Relaxed structures from a DFT study of these cases:
- bis(cyclopentadienyl)dimethylhafnium adsorbed on a full inhibitor layer of trimethoxy(propyl)silane (bound by Si(nPr)(OMe)3 + H* → SiC5H13O2* + CH4O; 2.8 per nm²) on amorphous SiO2 with 4.1 OH per nm²
- the reaction O-[C5H13O2Si]* + HfCp2Me2 → O-Hf(C5H5)2Me* + [C5H13O2Si]Me (HfCp2Me2 = bis(cyclopentadienyl)dimethylhafnium) at a full inhibitor layer of trimethoxy(propyl)silane (bound by Si(nPr)(OMe)3 + H* → SiC5H13O2* + CH4O; 2.8 per nm²) on amorphous SiO2 with 4.1 OH per nm²
- the reaction O-H* + HfCp2Me2 → O-Hf(C5H5)2Me* + CH4 (HfCp2Me2 = bis(cyclopentadienyl)dimethylhafnium) at a full inhibitor layer of trimethoxy(propyl)silane (bound by Si(nPr)(OMe)3 + H* → SiC5H13O2* + CH4O; 2.8 per nm²) on amorphous SiO2 with 4.1 OH per nm²
- bis(cyclopentadienyl)dimethylhafnium adsorbed on a full inhibitor layer of trimethoxy(propyl)silane (bound by Si(nPr)(OMe)3 + H* → SiC5H13O2* + CH4O; 2.8 per nm²), less one molecule per cell, on amorphous SiO2 with 4.1 OH per nm²
- the reaction O-H* + HfCp2Me2 → O-Hf(C5H5)2Me* + CH4 (HfCp2Me2 = bis(cyclopentadienyl)dimethylhafnium) at a full inhibitor layer of trimethoxy(propyl)silane (bound by Si(nPr)(OMe)3 + H* → SiC5H13O2* + CH4O; 2.8 per nm²), less one molecule per cell, on amorphous SiO2 with 4.1 OH per nm²
- the reaction O-[C5H13O2Si]* + HfCp2Me2 → O-Hf(C5H5)2Me* + [C5H13O2Si]Me (HfCp2Me2 = bis(cyclopentadienyl)dimethylhafnium) at a full inhibitor layer of trimethoxy(propyl)silane (bound by Si(nPr)(OMe)3 + H* → SiC5H13O2* + CH4O; 2.8 per nm²), less one molecule per cell, on amorphous SiO2 with 4.1 OH per nm²

They can include metastable forms and reference structures, such as a clean host or a free molecule. Learned potentials proposed many of the starting structures, and made any amorphous part.

A slab (C27H64HfO66Si32), relaxed in r2SCAN+rVV10 with the first 34 atoms held:
190
Lattice="12.0481 0 0 -0.1842 12.0409 0 0 0 30" pbc="T T F"
H 6.495 8.504 6
H 1.397 2.37 6.221
H 5.891 4.253 6.189
H 11.44 11.547 6.236
O 0.269 11.591 6.618
O 0.771 2.226 6.933
O 8.161 3.645 7.092
H 10.633 4.226 7.212
Si 6.606 3.958 7.436
Si 6.571 8.685 7.449
Si 0.771 0.764 7.654
O 7.192 10.182 7.744
H 2.94 4.14 7.884
Si 9.444 3.98 8.027
O 5.941 2.668 8.148
O 7.549 7.546 8.092
O 5.076 8.57 8.086
O 2.237 0.405 8.21
O 6.488 5.182 8.481
O 9.145 0.083 8.704
O 11.695 0.874 8.784
O 9.067 5.368 8.81
O 3.884 10.753 8.875
O 9.703 2.679 8.951
Si 7.654 6.183 8.968
Si 7.948 10.878 9.001
Si 3.326 0.06 9.346
Si 10.2 1.178 9.301
Si 4.285 9.267 9.312
O 8.806 9.659 9.647
O 2.968 8.441 9.835
O 6.863 11.426 10.101
O 5.329 9.28 10.562
O 2.308 11.819 10.685
Si 3.021 4.297 9.329
O 3.033 5.891 9.471
O 4.476 1.159 9.663
Si 5.369 2.51 9.666
O 4.383 3.737 9.995
O 1.798 3.601 10.137
O 7.318 6.457 10.523
Si 2.851 7.024 10.577
O 6.553 2.62 10.786
O 10.338 1.083 10.903
Si 9.192 9.475 11.217
O 1.397 6.799 11.261
O 10.657 10.06 11.477
O 11.736 3.254 11.551
O 4.124 7.041 11.597
Si 1.306 3.328 11.658
O 9.027 7.958 11.728
Si 7.103 11.468 11.722
Si 10.484 2.317 11.938
O 9.058 3.149 11.86
Si 4.981 8.399 11.919
O 7.963 0.845 12.039
Si 7.593 2.407 12.011
Si 7.678 7.083 11.966
Si 1.989 0.315 12.114
O 8.151 10.326 12.103
O 1.986 1.948 12.209
O 0.293 11.879 12.322
O 6.414 7.962 12.514
O 1.702 4.597 12.615
Si 1.156 6.135 12.728
Si 11.405 10.656 12.777
O 5.894 11.315 12.794
O 4.013 9.265 12.879
O 7.972 5.952 13.059
O 2.729 11.619 13.215
O 11.695 6.128 13.328
O 0.265 9.408 13.257
O 10.762 1.817 13.434
O 7.047 2.756 13.493
H 9.325 3.849 13.603
O 1.911 7.216 13.7
Si 3.339 10.298 13.925
O 10.376 11.276 13.877
Si 1.109 8.519 14.309
Si 5.914 11.315 14.445
Si 10.286 0.718 14.528
O 9.293 4.201 14.503
Si 8.573 5.653 14.536
H 4.326 3.662 14.606
O 8.738 1.057 14.836
Si 7.356 1.925 14.89
Si 11.295 6.51 14.885
O 9.704 6.766 14.912
O 2.257 9.514 14.852
O 4.465 10.8 14.945
O 6.224 0.771 15.002
H 4.386 7.142 14.997
H 2.282 1.526 15.108
O 6.986 10.282 15.065
H 2.5 5.288 15.203
H 1.945 3.638 15.259
O 0.027 7.886 15.327
H 9.752 9.372 15.458
C 4.053 3.88 15.643
O 7.435 5.582 15.68
H 2.02 11.876 15.651
C 2.61 4.35 15.755
O 11.123 0.876 15.883
O 11.767 5.351 15.878
H 6.953 6.423 15.873
O 6.085 7.856 15.918
C 2.386 0.861 15.969
H 4.749 4.64 16.007
C 4.69 7.549 15.963
H 7.245 3.823 16.09
O 7.207 2.855 16.187
H 4.228 2.976 16.23
H 4.093 8.433 16.184
H 3.408 0.929 16.345
Si 6.81 9.273 16.364
C 9.48 9.487 16.505
H 4.513 6.803 16.741
H 9.367 10.551 16.726
O 8.286 8.768 16.795
O 0.124 10.863 16.836
O 1.476 1.227 17.001
Si 0.053 0.424 17.11
H 9.852 3.038 17.081
H 10.28 9.088 17.123
C 2.147 4.561 17.201
H 9.663 4.763 17.428
Si 0.373 5.06 17.358
H 8.981 0.461 17.508
H 0.861 9.056 17.46
H 4.812 10.094 17.533
H 2.005 10.411 17.618
H 2.755 5.339 17.674
C 0.956 10.111 17.717
C 5.889 10.122 17.733
H 6.148 11.186 17.698
H 2.304 3.645 17.78
C 10.08 3.824 17.803
O 11.488 3.9 18.017
H 10.376 7.055 18.068
H 5.64 1.861 18.335
O 0.319 6.429 18.256
H 4.883 4.36 18.369
C 8.926 0.444 18.6
H 3.054 1.133 18.6
H 6.252 7.437 18.627
C 11.456 0.72 18.815
H 9.599 3.592 18.755
C 11.154 6.908 18.826
H 0.653 10.244 18.761
H 8.72 1.469 18.916
H 7.888 11.872 18.887
H 11.31 1.792 18.966
H 10.156 10.907 18.982
H 4.645 8.013 19.081
C 6.171 9.556 19.133
C 5.196 1.368 19.19
C 10.027 11.966 19.232
C 3.846 0.972 19.318
H 11.358 7.869 19.3
C 5.712 8.112 19.298
H 7.243 9.621 19.344
C 4.96 4.58 19.423
H 0.251 0.466 19.471
H 10.78 6.212 19.582
H 1.568 3.075 19.94
H 7.008 3.857 19.92
H 2.983 5.492 19.909
H 5.668 10.187 19.871
C 6.085 4.315 20.245
C 3.966 5.182 20.23
H 5.872 7.751 20.314
H 9.924 12.005 20.321
C 5.866 1.026 20.392
C 3.689 0.369 20.591
H 6.908 1.205 20.613
C 2.005 2.999 20.942
Hf 4.239 2.804 21.01
H 2.581 12.025 20.997
C 4.935 0.396 21.25
H 1.546 2.123 21.413
H 1.675 3.882 21.5
C 4.468 5.27 21.545
C 5.778 4.738 21.556
H 5.14 0.021 22.24
H 6.415 4.646 22.421
H 3.931 5.645 22.403
C 4.391 2.546 23.233
H 3.754 1.716 23.557
H 5.403 2.323 23.59
H 4.059 3.443 23.765

A slab (C27H64HfO66Si32), relaxed in r2SCAN+rVV10 with the first 34 atoms held:
190
Lattice="12.0481 0 0 -0.1842 12.0409 0 0 0 30" pbc="T T F"
H 6.495 8.504 6
H 1.397 2.37 6.221
H 5.891 4.253 6.189
H 11.44 11.547 6.236
O 0.269 11.591 6.618
O 0.771 2.226 6.933
O 8.161 3.645 7.092
H 10.633 4.226 7.212
Si 6.606 3.958 7.436
Si 6.571 8.685 7.449
Si 0.771 0.764 7.654
O 7.192 10.182 7.744
H 2.94 4.14 7.884
Si 9.444 3.98 8.027
O 5.941 2.668 8.148
O 7.549 7.546 8.092
O 5.076 8.57 8.086
O 2.237 0.405 8.21
O 6.488 5.182 8.481
O 9.145 0.083 8.704
O 11.695 0.874 8.784
O 9.067 5.368 8.81
O 3.884 10.753 8.875
O 9.703 2.679 8.951
Si 7.654 6.183 8.968
Si 7.948 10.878 9.001
Si 3.326 0.06 9.346
Si 10.2 1.178 9.301
Si 4.285 9.267 9.312
O 8.806 9.659 9.647
O 2.968 8.441 9.835
O 6.863 11.426 10.101
O 5.329 9.28 10.562
O 2.308 11.819 10.685
Si 3.014 4.298 9.327
O 3.038 5.894 9.461
O 4.472 1.159 9.66
Si 5.362 2.511 9.664
O 4.372 3.734 9.993
O 1.785 3.618 10.141
O 7.312 6.459 10.518
Si 2.858 7.022 10.569
O 6.527 2.616 10.795
O 10.348 1.106 10.904
Si 9.183 9.471 11.218
O 1.406 6.793 11.256
O 10.652 10.049 11.476
O 11.72 3.291 11.564
O 4.127 7.039 11.595
Si 1.287 3.335 11.658
O 9.02 7.955 11.738
Si 7.105 11.48 11.72
O 9.027 3.167 11.769
Si 10.444 2.368 11.93
Si 4.989 8.393 11.918
O 7.953 0.857 12.049
Si 7.595 2.429 12.002
Si 7.683 7.058 11.966
Si 1.983 0.318 12.109
O 8.15 10.332 12.103
O 1.966 1.95 12.204
O 0.294 11.869 12.322
O 6.417 7.936 12.521
O 1.703 4.593 12.63
Si 1.167 6.134 12.721
Si 11.402 10.649 12.77
O 5.892 11.312 12.788
O 4.021 9.261 12.882
O 7.99 5.895 13.026
O 2.728 11.626 13.213
O 11.701 6.144 13.308
O 0.262 9.398 13.25
O 10.74 1.827 13.416
O 7.054 2.773 13.492
O 1.921 7.212 13.699
Si 3.344 10.304 13.916
O 10.381 11.266 13.88
Si 1.117 8.519 14.296
Si 5.917 11.32 14.437
Si 10.281 0.719 14.497
O 9.327 4.161 14.508
Si 8.585 5.609 14.504
O 8.735 1.034 14.832
Si 11.277 6.538 14.848
O 2.255 9.522 14.844
Si 7.369 1.926 14.87
H 4.499 4.051 14.923
O 9.686 6.764 14.864
H 4.348 7.163 14.907
O 4.466 10.806 14.941
O 6.228 0.776 14.992
H 10.092 4.067 15.087
O 6.985 10.28 15.06
H 2.311 1.599 15.191
H 2.024 3.913 15.214
O 0.036 7.877 15.318
H 2.588 5.532 15.521
O 7.412 5.554 15.616
H 9.758 9.408 15.57
H 1.966 11.919 15.607
O 11.134 0.913 15.846
O 11.678 5.313 15.828
H 6.913 6.39 15.775
C 4.056 4.014 15.922
C 2.616 4.51 15.914
C 4.653 7.546 15.882
O 6.048 7.84 15.851
C 2.371 0.869 16.003
H 7.215 3.814 16.083
H 4.061 8.429 16.121
O 7.244 2.844 16.18
H 4.122 2.984 16.278
Si 6.785 9.24 16.326
H 3.387 0.861 16.403
H 4.682 4.616 16.586
H 4.466 6.781 16.639
C 9.472 9.369 16.62
O 8.233 8.689 16.783
O 0.043 10.869 16.856
O 1.457 1.2 17.045
H 9.416 10.388 17.007
Si 0.01 0.437 17.1
H 10.234 8.82 17.174
C 1.958 4.466 17.3
Si 0.229 5.129 17.349
H 9.002 0.459 17.359
H 0.763 9.06 17.481
H 4.774 10.049 17.482
H 9.37 3.667 17.566
H 1.923 10.406 17.628
H 1.94 3.431 17.655
C 0.873 10.114 17.735
C 5.848 10.074 17.698
H 6.108 11.138 17.672
H 2.569 5.034 18.011
O 0.096 6.622 18.008
O 11.319 4.083 18.149
H 9.64 5.351 18.079
H 5.827 1.741 18.281
C 9.91 4.306 18.269
C 8.869 0.527 18.44
H 3.155 1.738 18.641
H 6.155 7.381 18.586
H 8.632 1.571 18.662
H 5.81 4.401 18.657
H 7.817 11.965 18.707
C 11.376 0.818 18.777
H 11.229 1.9 18.842
H 0.577 10.256 18.781
H 4.555 7.996 19.029
C 6.111 9.502 19.097
H 10.064 11.032 19.059
C 10.108 0.068 19.199
C 5.301 1.385 19.156
C 3.898 1.405 19.35
H 9.602 4.049 19.284
C 5.624 8.066 19.254
H 7.183 9.545 19.316
C 0.289 6.872 19.394
H 0.148 0.593 19.471
H 7.134 3.591 19.473
C 6.224 4.176 19.647
H 1.343 7.072 19.608
H 11.749 7.75 19.666
H 3.706 5.717 19.759
H 5.615 10.137 19.836
H 1.922 3.703 20.013
H -0.036 6.027 20.009
H 6.514 5.131 20.099
H 9.942 0.211 20.273
C 5.89 0.86 20.328
H 5.773 7.707 20.274
H 6.946 0.756 20.516
C 3.627 0.867 20.634
C 3.498 5.15 20.653
C 2.579 4.082 20.781
Hf 4.832 3.041 20.991
H 2.648 0.742 21.073
C 4.858 0.536 21.239
C 4.153 5.315 21.894
C 2.669 3.593 22.11
H 4.943 6.02 22.102
H 4.995 0.132 22.231
H 7.16 2.351 22.431
H 2.087 2.787 22.529
C 6.247 2.881 22.726
C 3.636 4.361 22.795
H 6.538 3.876 23.078
H 5.84 2.347 23.592
H 3.949 4.222 23.818

A slab (C27H64HfO66Si32), relaxed in r2SCAN+rVV10 with the first 34 atoms held:
190
Lattice="12.0481 0 0 -0.1842 12.0409 0 0 0 30" pbc="T T F"
H 6.495 8.504 6
H 1.397 2.37 6.221
H 5.891 4.253 6.189
H 11.44 11.547 6.236
O 0.269 11.591 6.618
O 0.771 2.226 6.933
O 8.161 3.645 7.092
H 10.633 4.226 7.212
Si 6.606 3.958 7.436
Si 6.571 8.685 7.449
Si 0.771 0.764 7.654
O 7.192 10.182 7.744
H 2.94 4.14 7.884
Si 9.444 3.98 8.027
O 5.941 2.668 8.148
O 7.549 7.546 8.092
O 5.076 8.57 8.086
O 2.237 0.405 8.21
O 6.488 5.182 8.481
O 9.145 0.083 8.704
O 11.695 0.874 8.784
O 9.067 5.368 8.81
O 3.884 10.753 8.875
O 9.703 2.679 8.951
Si 7.654 6.183 8.968
Si 7.948 10.878 9.001
Si 3.326 0.06 9.346
Si 10.2 1.178 9.301
Si 4.285 9.267 9.312
O 8.806 9.659 9.647
O 2.968 8.441 9.835
O 6.863 11.426 10.101
O 5.329 9.28 10.562
O 2.308 11.819 10.685
Si 3.017 4.3 9.329
O 3.047 5.897 9.457
O 4.473 1.158 9.659
Si 5.363 2.508 9.664
O 4.376 3.734 9.994
O 1.79 3.63 10.153
O 7.299 6.464 10.514
Si 2.863 7.021 10.569
O 6.532 2.605 10.793
O 10.353 1.104 10.904
Si 9.191 9.461 11.213
O 1.411 6.784 11.258
O 10.673 10.014 11.459
O 11.725 3.29 11.569
O 4.129 7.04 11.596
Si 1.293 3.333 11.669
O 9.015 7.946 11.733
Si 7.117 11.477 11.716
O 9.032 3.169 11.762
Si 10.448 2.367 11.928
Si 4.982 8.401 11.921
Si 7.603 2.426 11.997
Si 7.667 7.066 11.96
Si 1.988 0.312 12.12
O 7.963 0.853 12.061
O 8.165 10.332 12.096
O 1.964 1.943 12.202
O 0.299 11.848 12.327
O 6.412 7.953 12.524
O 1.703 4.589 12.651
Si 1.17 6.133 12.725
Si 11.401 10.629 12.76
O 5.896 11.304 12.772
O 4.005 9.267 12.875
O 7.957 5.898 13.02
O 2.731 11.633 13.236
O 11.699 6.144 13.304
O 0.244 9.386 13.288
O 10.727 1.83 13.418
O 7.07 2.772 13.488
O 1.92 7.206 13.708
O 10.331 11.253 13.82
Si 3.344 10.306 13.928
Si 1.12 8.51 14.321
Si 5.937 11.316 14.416
Si 10.286 0.696 14.48
O 9.256 4.184 14.544
Si 8.55 5.648 14.502
Si 11.255 6.536 14.835
O 9.668 6.796 14.828
O 8.767 1.066 14.897
Si 7.379 1.931 14.868
O 2.268 9.509 14.855
O 4.498 10.783 14.934
O 6.244 0.775 14.971
O 7.044 10.309 15.027
H 10.061 4.107 15.069
H 3.738 3.154 15.338
H 4.186 7.416 15.281
O 0.047 7.839 15.341
H 4.677 4.642 15.433
H 2.225 5.098 15.364
O 7.374 5.634 15.618
H 9.837 9.622 15.669
O 11.209 0.779 15.795
O 11.575 5.281 15.808
H 6.894 6.477 15.797
H 7.172 3.84 16.006
C 3.962 4.015 15.972
O 6.044 7.964 15.986
O 1.726 0.8 16.148
H 3.771 0.974 16.2
O 7.19 2.879 16.159
C 4.656 7.732 16.214
C 2.688 4.779 16.302
Si 6.881 9.336 16.349
H 1.463 3.019 16.611
H 4.154 8.63 16.577
O 8.314 8.701 16.74
C 9.541 9.416 16.698
O 0.123 10.624 16.717
Si 0.328 0.222 16.777
C 2.96 0.63 16.839
H 2.923 5.702 16.84
H 4.463 3.639 16.87
H 4.558 6.942 16.96
C 1.67 3.968 17.118
H 2.957 11.619 17.082
H 10.303 8.795 17.164
H 9.471 10.361 17.245
Si 0.094 4.901 17.299
H 1.847 9.641 17.323
H 5.12 10.682 17.377
H 9.04 3.734 17.548
H 9.46 0.582 17.68
H 0.321 8.835 17.697
C 0.817 9.804 17.651
C 6.092 10.306 17.717
H 2.968 1.211 17.767
H 9.502 5.425 17.861
H 6.699 11.208 17.882
H 2.081 3.7 18.101
O 11.027 3.988 18.056
H 6.527 4.938 18.076
O 0.281 6.346 18.051
C 9.658 4.385 18.17
C 0.074 0.778 18.53
H -0.03 1.868 18.543
H 6.873 2.407 18.63
H 0.832 10.252 18.651
C 9.581 0.687 18.76
H 3.948 5.049 18.824
C 6.14 5.446 18.947
H 5.377 8.606 18.854
H 9.502 1.754 18.986
H 4.227 2.545 19.001
C 5.926 9.538 19.03
H 0.996 0.556 19.084
H 10.752 11.092 19.108
C 10.918 0.138 19.243
H 8.745 0.178 19.246
H 9.348 4.281 19.212
C 4.776 5.51 19.341
C 0.755 6.422 19.388
H 6.909 9.229 19.399
H 1.749 5.969 19.484
C 6.358 2.233 19.565
H 0.827 7.475 19.664
C 4.954 2.299 19.759
H 4.206 10.643 19.753
C 6.893 6.18 19.89
H 7.963 6.316 19.879
H 0.072 5.921 20.081
C 5.208 10.36 20.091
H 11.002 0.308 20.322
H 5.749 11.285 20.303
C 4.698 6.289 20.519
C 6.942 1.872 20.802
C 6.006 6.688 20.864
H 7.996 1.758 20.995
H 5.101 9.805 21.026
C 4.678 1.982 21.107
Hf 5.939 4.166 21.084
H 3.802 6.507 21.08
H 8.789 4.239 21.523
H 3.705 1.966 21.573
H 6.284 7.26 21.735
C 5.909 1.726 21.752
C 7.9 4.379 22.149
H 7.989 5.371 22.605
H 3.559 4.421 22.673
H 6.038 1.494 22.798
C 4.634 4.457 22.884
H 7.967 3.636 22.952
H 4.831 5.431 23.346
H 4.832 3.685 23.634

A slab (C15H48O66Si32), relaxed in r2SCAN+rVV10 with the first 34 atoms held:
161
Lattice="12.0481 0 0 -0.1842 12.0409 0 0 0 30" pbc="T T F"
H 6.495 8.504 6
H 1.397 2.37 6.221
H 5.891 4.253 6.189
H 11.44 11.547 6.235
O 0.269 11.591 6.618
O 0.771 2.226 6.933
O 8.161 3.645 7.092
H 10.633 4.226 7.212
Si 6.606 3.958 7.436
Si 6.571 8.685 7.449
Si 0.771 0.764 7.654
O 7.192 10.182 7.744
H 2.94 4.14 7.884
Si 9.444 3.98 8.027
O 5.941 2.668 8.148
O 7.549 7.546 8.092
O 5.076 8.57 8.086
O 2.237 0.405 8.21
O 6.488 5.182 8.481
O 9.145 0.083 8.704
O 11.695 0.874 8.784
O 9.067 5.368 8.81
O 3.884 10.753 8.875
O 9.703 2.679 8.951
Si 7.654 6.183 8.968
Si 7.948 10.878 9.001
Si 3.326 0.06 9.346
Si 10.2 1.178 9.301
Si 4.285 9.267 9.312
O 8.806 9.659 9.647
O 2.968 8.441 9.835
O 6.863 11.426 10.101
O 5.329 9.28 10.562
O 2.308 11.819 10.685
Si 3.012 4.302 9.329
O 3.024 5.898 9.468
O 4.469 1.162 9.66
Si 5.36 2.513 9.662
O 4.374 3.74 9.989
O 1.791 3.619 10.152
O 7.311 6.465 10.515
Si 2.857 7.025 10.581
O 6.534 2.62 10.78
O 10.358 1.111 10.904
Si 9.189 9.479 11.219
O 1.417 6.786 11.296
O 10.657 10.058 11.488
O 11.733 3.296 11.576
O 4.134 7.04 11.594
Si 1.301 3.333 11.671
O 9.028 7.961 11.73
Si 7.109 11.487 11.718
O 9.035 3.176 11.757
Si 10.451 2.376 11.927
Si 4.997 8.394 11.92
O 7.957 0.865 12.042
Si 7.602 2.439 11.986
Si 7.691 7.066 11.958
Si 1.997 0.311 12.116
O 8.154 10.339 12.102
O 1.973 1.942 12.206
O 0.314 11.853 12.356
O 6.427 7.942 12.52
O 1.731 4.579 12.655
Si 1.198 6.12 12.765
Si 11.402 10.646 12.794
O 5.892 11.32 12.783
O 4.033 9.254 12.894
O 8.006 5.899 13.01
O 2.764 11.625 13.207
O 0.24 9.381 13.286
O 10.731 1.834 13.414
O 11.746 6.095 13.39
O 7.051 2.794 13.467
O 1.945 7.213 13.731
Si 3.362 10.303 13.926
O 10.373 11.28 13.89
Si 1.128 8.517 14.32
Si 5.923 11.344 14.43
Si 10.261 0.737 14.499
O 9.319 4.19 14.524
Si 8.592 5.644 14.495
O 8.714 1.057 14.827
Si 7.35 1.954 14.85
O 9.694 6.802 14.842
Si 11.281 6.541 14.902
O 2.26 9.537 14.85
O 6.206 0.807 14.968
H 2.003 1.913 15.048
H 4.306 7.24 15.037
O 4.489 10.797 14.953
H 10.052 4.081 15.141
O 7.028 10.339 15.051
H 2.056 0.165 15.36
O 0.066 7.869 15.359
O 7.402 5.617 15.592
H 6.915 6.463 15.736
H 9.835 9.655 15.669
C 2.237 1.149 15.796
O 6.073 7.92 15.845
O 11.097 0.948 15.853
H 2.093 4.239 15.852
H 7.173 3.859 16.013
O 11.594 5.345 15.953
C 4.687 7.615 15.989
H 3.293 1.221 16.06
O 7.206 2.895 16.141
H 4.549 4.335 16.207
H 4.111 8.493 16.28
Si 6.865 9.289 16.309
H 2.526 5.811 16.473
C 2.478 4.748 16.741
H 4.571 6.842 16.75
O 8.312 8.684 16.699
C 9.53 9.424 16.689
O 0.06 10.96 16.881
O 1.444 1.33 16.965
Si 0.022 0.532 17.089
C 3.873 4.228 17.059
H 10.301 8.812 17.155
H 9.427 10.359 17.247
H 3.838 3.17 17.324
H 8.926 0.483 17.518
H 0.757 9.153 17.53
H 1.965 10.463 17.55
Si 11.875 5.263 17.575
H 4.953 10.118 17.618
H 8.791 4.011 17.677
C 6.041 10.14 17.743
C 0.916 10.212 17.737
H 6.312 11.201 17.691
C 1.492 4.543 17.9
H 4.311 4.761 17.908
H 9.198 5.725 17.927
H 1.398 3.473 18.105
O 11.703 6.818 18.069
O 10.739 4.339 18.288
C 9.356 4.707 18.298
C 8.91 0.713 18.587
H 6.491 7.457 18.569
H 8.778 1.793 18.673
C 11.438 0.98 18.767
H 11.279 2.064 18.783
H 1.891 5 18.815
H 0.69 10.403 18.793
H 8.032 0.234 19.023
H 4.913 8.007 19.142
C 6.427 9.561 19.111
H 7.512 9.629 19.241
H 10.119 11.221 19.194
C 10.186 0.266 19.289
H 8.987 4.646 19.324
C 5.991 8.111 19.289
H 0.235 0.8 19.444
C 11.6 7.193 19.432
H 11.045 8.131 19.488
H 0.545 7.346 19.867
H 5.983 10.174 19.902
H 11.071 6.437 20.022
H 6.228 7.745 20.289
H 10.085 0.462 20.362

A slab (C15H48O66Si32), relaxed in r2SCAN+rVV10 with the first 34 atoms held:
161
Lattice="12.0481 0 0 -0.1842 12.0409 0 0 0 30" pbc="T T F"
H 6.495 8.504 6
H 1.397 2.37 6.221
H 5.891 4.253 6.189
H 11.44 11.547 6.235
O 0.269 11.591 6.618
O 0.771 2.226 6.933
O 8.161 3.645 7.092
H 10.633 4.226 7.212
Si 6.606 3.958 7.436
Si 6.571 8.685 7.449
Si 0.771 0.764 7.654
O 7.192 10.182 7.744
H 2.94 4.14 7.884
Si 9.444 3.98 8.027
O 5.941 2.668 8.148
O 7.549 7.546 8.092
O 5.076 8.57 8.086
O 2.237 0.405 8.21
O 6.488 5.182 8.481
O 9.145 0.083 8.704
O 11.695 0.874 8.784
O 9.067 5.368 8.81
O 3.884 10.753 8.875
O 9.703 2.679 8.951
Si 7.654 6.183 8.968
Si 7.948 10.878 9.001
Si 3.326 0.06 9.346
Si 10.2 1.178 9.301
Si 4.285 9.267 9.312
O 8.806 9.659 9.647
O 2.968 8.441 9.835
O 6.863 11.426 10.101
O 5.329 9.28 10.562
O 2.308 11.819 10.685
Si 3.024 4.305 9.332
O 3.041 5.898 9.481
O 4.477 1.16 9.663
Si 5.369 2.51 9.666
O 4.385 3.738 9.994
O 1.801 3.621 10.149
O 7.308 6.462 10.52
Si 2.855 7.029 10.59
O 6.554 2.622 10.788
O 10.343 1.08 10.9
Si 9.202 9.468 11.212
O 1.412 6.787 11.294
O 10.68 10.023 11.46
O 11.739 3.264 11.55
O 4.125 7.056 11.611
Si 1.309 3.33 11.666
O 9.022 7.953 11.725
Si 7.115 11.466 11.721
O 9.066 3.151 11.847
Si 10.491 2.319 11.928
Si 4.975 8.419 11.929
O 7.967 0.846 12.036
Si 7.602 2.409 12.006
Si 7.666 7.09 11.963
Si 1.991 0.312 12.117
O 8.177 10.334 12.099
O 1.979 1.943 12.201
O 0.299 11.859 12.311
O 6.413 7.98 12.52
O 1.709 4.579 12.652
Si 1.175 6.122 12.763
Si 11.425 10.624 12.759
O 5.917 11.298 12.801
O 4.012 9.29 12.887
O 7.949 5.956 13.055
O 0.295 9.385 13.245
O 2.741 11.637 13.218
O 10.771 1.802 13.417
O 11.714 6.108 13.364
O 7.08 2.759 13.495
H 9.338 3.876 13.571
O 1.931 7.19 13.744
O 10.377 11.241 13.844
Si 3.336 10.324 13.945
Si 1.129 8.514 14.32
Si 10.307 0.686 14.497
O 9.337 4.233 14.469
Si 8.585 5.668 14.519
Si 5.927 11.316 14.451
O 8.772 1.04 14.84
H 4.428 7.528 14.841
H 3.188 1.87 14.906
Si 7.395 1.918 14.886
Si 11.281 6.529 14.9
O 9.692 6.809 14.884
O 2.273 9.509 14.862
O 6.254 0.775 14.991
O 4.476 10.815 14.954
O 6.996 10.29 15.096
H 1.617 2.644 15.216
O 0.033 7.893 15.333
C 2.357 1.937 15.608
O 7.471 5.572 15.686
H 9.744 9.71 15.677
O 1.803 0.635 15.758
O 11.184 0.817 15.835
O 11.701 5.379 15.943
H 6.998 6.413 15.898
C 4.749 7.54 15.883
O 6.142 7.841 15.964
H 7.287 3.822 16.078
O 7.262 2.854 16.177
H 4.588 6.55 16.312
H 4.148 8.269 16.432
Si 6.833 9.279 16.388
Si 0.466 0.305 16.635
H 2.737 2.311 16.564
C 9.495 9.569 16.727
O 0.171 10.72 16.72
H 2.291 5.383 16.801
H 10.057 3.03 16.932
O 8.301 8.8 16.864
H 10.304 9.021 17.203
H 9.396 10.547 17.209
H 2.028 10.024 17.356
H 4.859 10.335 17.378
H 9.345 4.542 17.521
Si -0.004 5.385 17.552
H 0.637 8.936 17.6
C 0.97 9.973 17.633
C 9.978 3.693 17.794
C 1.835 5.262 17.791
C 5.849 10.055 17.753
H 6.324 11.001 18.042
H 2.067 4.236 18.098
H 0.526 2.167 18.203
O 11.279 4.112 18.219
O 11.495 6.782 18.201
H 9.425 7.01 18.213
C 0.492 1.078 18.31
H 2.215 7.271 18.5
H 10.41 0.946 18.618
H 9.506 3.163 18.621
H 3.553 6.163 18.735
H 5.353 8.153 18.665
H 0.853 10.347 18.656
H 1.42 0.793 18.824
C 2.462 6.245 18.789
C 10.267 6.932 18.906
C 5.708 9.141 18.978
C 11.324 0.707 19.17
H 11.114 11.665 19.333
H 6.694 8.974 19.423
H 10.323 7.855 19.485
H 10.103 6.094 19.589
H 3.749 9.818 19.604
C 4.753 9.704 20.022
C 2.011 5.996 20.222
H 0.93 6.116 20.319
H 11.325 2.512 20.358
H 5.08 10.688 20.363
C 11.317 1.43 20.51
H 2.264 4.981 20.538
H 2.488 6.692 20.914
H 4.68 9.051 20.894
H 0.154 1.172 21.096
H 10.436 1.173 21.103
